Relaxed surfaces of ScZr2In (I4/mmm)

Miller indices refer to the conventional cell with roughly a = 4.4 Å, c = 9.4 Å. A slab's termination, or an adsorbate's site, needn't be the most stable one. Unless it was free, the lattice is the bulk crystal's, which may come from another functional.

A (001) slab (4 In, 4 Sc and 8 Zr atoms, net moment 0.9 μB), relaxed in r2SCAN with the first 8 atoms held:
16
Lattice="4.3668 0 0 0 4.3668 0 0 0 31.5319" pbc="T T F"
Zr 2.183 0 12.223
Zr 0 2.183 12.223
Sc 0 0 14.585
In 2.183 2.183 14.585
Zr 2.183 0 16.947
Zr 0 2.183 16.947
In 0 0 19.308
Sc 2.183 2.183 19.308
Zr 2.183 0 7.588
Zr 0 2.183 7.588
In 0 0 9.85
Sc 2.183 2.183 9.849
Zr 2.183 0 21.693
Zr 0 2.183 21.693
In 2.183 2.183 23.9
Sc 0 0 24.092

A (100) slab (6 In, 6 Sc and 12 Zr atoms), relaxed in r2SCAN:
24
Lattice="4.3668 0 0 0 9.4468 0 0 0 25.917" pbc="T T F"
In 2.183 0 7.545
Sc 2.183 4.723 7.466
Zr 0 2.232 7.589
Zr 0 7.215 7.589
In 0 4.723 9.609
Sc 0 0 9.687
Zr 2.183 2.41 9.672
Zr 2.183 7.036 9.672
In 2.183 0 11.862
Zr 0 2.403 11.867
Sc 2.183 4.723 11.885
Zr 0 7.044 11.867
Sc 0 0 14.031
Zr 2.183 2.321 14.05
In 0 4.723 14.055
Zr 2.183 7.126 14.05
Zr 0 2.314 16.245
Sc 2.183 4.723 16.23
Zr 0 7.133 16.245
In 2.183 0 16.308
Zr 2.183 2.491 18.328
Zr 2.183 6.956 18.328
Sc 0 0 18.45
In 0 4.723 18.372

A (116) slab (16 In, 16 Sc and 32 Zr atoms, net moment 1.5 μB), relaxed in r2SCAN with the first 24 atoms held:
64
Lattice="6.1756 0 0 0 20.7962 0 0 0 29.0265" pbc="T T F"
Zr 1.544 3.989 13.111
Zr 4.632 3.989 13.111
Sc 0 9.188 13.111
In 3.088 9.188 13.111
Zr 1.544 14.387 13.111
Zr 4.632 14.387 13.111
Sc 0 19.586 13.111
In 3.088 19.586 13.111
Zr 1.544 1.238 14.513
Zr 4.632 1.238 14.513
In 0 6.437 14.513
Sc 3.088 6.437 14.513
Zr 1.544 11.636 14.513
Zr 4.632 11.636 14.513
In 0 16.835 14.513
Sc 3.088 16.835 14.513
Sc 0 3.686 15.916
In 3.088 3.686 15.916
Zr 1.544 8.885 15.916
Zr 4.632 8.885 15.916
Sc 0 14.084 15.916
In 3.088 14.084 15.916
Zr 1.544 19.283 15.916
Zr 4.632 19.283 15.916
Sc 0 20.098 7.568
In 3.088 20.362 7.696
Sc 3.088 17.414 8.871
Zr 1.468 1.804 9.01
Zr 4.708 1.804 9.01
In 0 17.476 9.025
Sc 0 4.308 10.236
In 3.088 4.355 10.311
Sc 0 14.668 10.27
Zr 1.531 19.874 10.318
Zr 4.645 19.874 10.318
In 3.088 14.755 10.436
Sc 3.088 1.548 11.678
In 0 1.554 11.732
Sc 3.088 11.933 11.653
Zr 1.541 17.127 11.703
Zr 4.634 17.127 11.703
Zr 1.52 6.666 11.796
Zr 4.655 6.666 11.796
In 0 12.023 11.855
In 0 0.892 17.336
Zr 1.554 6.141 17.336
Zr 4.621 6.141 17.336
In 0 11.346 17.287
Sc 3.088 11.357 17.292
Zr 1.538 16.474 17.264
Zr 4.638 16.474 17.264
Sc 3.088 0.913 17.44
Zr 1.592 3.439 18.61
Zr 4.583 3.439 18.61
Zr 1.549 13.737 18.637
Zr 4.627 13.737 18.637
Sc 0 8.607 18.685
In 3.088 8.596 18.662
Zr 1.539 11.011 19.978
Zr 4.637 11.011 19.978
In 0 5.814 20.111
Sc 3.088 5.834 20.217
Zr 1.569 8.321 21.276
Zr 4.606 8.321 21.276
